Relaxed structures: Fm-3m SrS(100) on F-43m BN(110)

3 cells of SrS(100) on 6 of BN(110), with [011] along [1-1-2]; the film is strained by +3.8% and −2.1% in the plane and −0.1% along its normal. The learned potential PET-MAD placed the film on the substrate, for up to three pairs of terminations. DFT then relaxed up to 6 Å on each side of the interface, with the rest of the substrate held and the rest of the film rigid, and the same atoms of each slab alone.

The strained slab of Fm-3m SrS(100) alone (18 S and 18 Sr atoms), relaxed in r2SCAN+rVV10:
36
Lattice="2.5531 3.6106 0 -10.2122 7.2211 0 0 0 28" pbc="T T F"
S -0.957 1.865 6.504
S -4.361 4.272 6.504
S -7.766 6.678 6.504
Sr -1.381 4.875 6.555
Sr -4.787 7.279 6.554
Sr -8.191 9.686 6.555
Sr -0.957 1.866 9.483
Sr -4.361 4.273 9.483
S -1.384 4.876 9.502
Sr -7.765 6.68 9.483
S -4.788 7.282 9.502
S -8.191 9.689 9.501
S -0.957 1.865 12.498
S -4.361 4.272 12.498
Sr -1.382 4.874 12.498
S -7.765 6.679 12.498
Sr -4.786 7.281 12.498
Sr -8.19 9.688 12.498
Sr -0.957 1.865 15.507
Sr -4.361 4.272 15.507
S -1.382 4.874 15.507
Sr -7.765 6.679 15.507
S -4.786 7.281 15.507
S -8.19 9.688 15.507
S -0.956 1.868 18.503
S -4.36 4.275 18.503
Sr -1.378 4.878 18.518
S -7.764 6.682 18.503
Sr -4.782 7.285 18.518
Sr -8.186 9.692 18.518
Sr -0.957 1.865 21.447
Sr -4.361 4.272 21.447
Sr -7.765 6.679 21.447
S -1.383 4.874 21.496
S -4.787 7.281 21.496
S -8.191 9.688 21.496
